Relaxed surfaces of La2Te (I4/mmm)

Miller indices refer to the conventional cell with roughly a = 4.5 Å, c = 17.9 Å. A slab's termination, or an adsorbate's site, needn't be the most stable one. Unless it was free, the lattice is the bulk crystal's, which may come from another functional.

A (001) slab (8 La and 4 Te atoms), relaxed in PBEsol:
12
Lattice="4.5447 0 0 0 4.5447 0 0 0 30.7931" pbc="T T F"
La 0 0 8.12
Te 2.272 2.272 8.565
La 2.272 0 10.972
La 0 2.272 10.972
Te 2.272 2.272 13.44
La 0 0 14.091
La 2.272 2.272 16.703
Te 0 0 17.354
La 2.272 0 19.821
La 0 2.272 19.821
Te 0 0 22.228
La 2.272 2.272 22.674

A (112) slab (20 La and 10 Te atoms), relaxed in PBEsol:
30
Lattice="6.4272 0 0 0 9.4351 0 0 0 29.0732" pbc="T T F"
Te 0 1.327 7.87
La 3.214 1.838 8.282
La 1.696 7.922 8.42
La 4.732 7.922 8.42
Te 3.214 5.001 9.033
La 0 4.3 9.077
Te 3.214 0.12 10.881
La 0 0.793 11.096
La 1.588 6.711 11.468
La 4.839 6.711 11.468
La 3.214 3.242 11.939
Te 0 3.863 12.221
Te 0 8.449 13.855
La 3.214 9.095 14.088
La 1.607 5.604 14.537
La 4.82 5.604 14.537
La 0 2.114 14.986
Te 3.214 2.759 15.219
Te 3.214 7.345 16.853
La 0 7.966 17.134
La 1.625 4.497 17.606
La 4.802 4.497 17.606
La 3.214 0.98 17.977
Te 0 1.654 18.192
Te 0 6.207 20.041
La 3.214 6.908 19.996
La 1.518 3.286 20.654
La 4.909 3.286 20.654
La 0 9.371 20.791
Te 3.214 0.447 21.203

A (110) slab (20 La and 10 Te atoms), relaxed in PBEsol with the first 12 atoms held:
30
Lattice="6.4272 0 0 -3.2136 8.871 0 0 0 30.1012" pbc="T T F"
Te 0 2.457 12.64
La 3.214 3.141 12.64
La 0 5.73 12.64
Te 3.214 6.414 12.64
La 1.607 0 14.247
La 4.82 0 14.247
Te 3.214 2.457 15.854
La 0 3.141 15.854
La 3.214 5.73 15.854
Te 0 6.414 15.854
La 1.607 0 17.461
La 4.82 0 17.461
La 1.758 0 7.808
La 4.669 0 7.808
Te 3.214 2.515 9.342
Te 0 6.355 9.342
La 0 3.122 9.564
La 3.214 5.749 9.564
La 1.605 0 10.968
La 4.822 0 10.968
Te 0 2.422 19.053
La 3.214 3.152 19.07
La 0 5.719 19.07
Te 3.214 6.449 19.053
La 1.559 0 20.787
La 4.868 0 20.787
La 0 3.159 22.099
La 3.214 5.712 22.099
Te 3.214 2.534 22.286
Te 0 6.337 22.286

A (101) slab (16 La and 8 Te atoms), relaxed in PBEsol with the first 12 atoms held:
24
Lattice="4.5447 0 0 -2.2724 9.1574 0 0 0 32.4382" pbc="T T F"
Te 0 5.085 12.223
La 2.272 7.466 12.832
Te 2.272 0.689 13.442
La 2.272 3.859 14.254
La 0 6.902 15.034
La 0 0.787 15.813
Te 0 3.957 16.625
La 2.272 6.338 17.235
Te 0 8.719 17.845
La 2.272 2.731 18.657
La 0 5.774 19.436
La 2.272 8.817 20.216
Te 0 6.365 7.979
La 2.272 8.673 8.149
Te 2.272 1.704 9.09
La 2.272 4.923 9.818
La 0 8.027 10.762
La 0 1.899 11.425
Te 0 2.843 21.037
La 2.272 5.18 21.678
Te 0 7.56 22.159
La 2.272 1.559 22.994
La 0 4.786 23.912
La 2.272 7.882 24.374
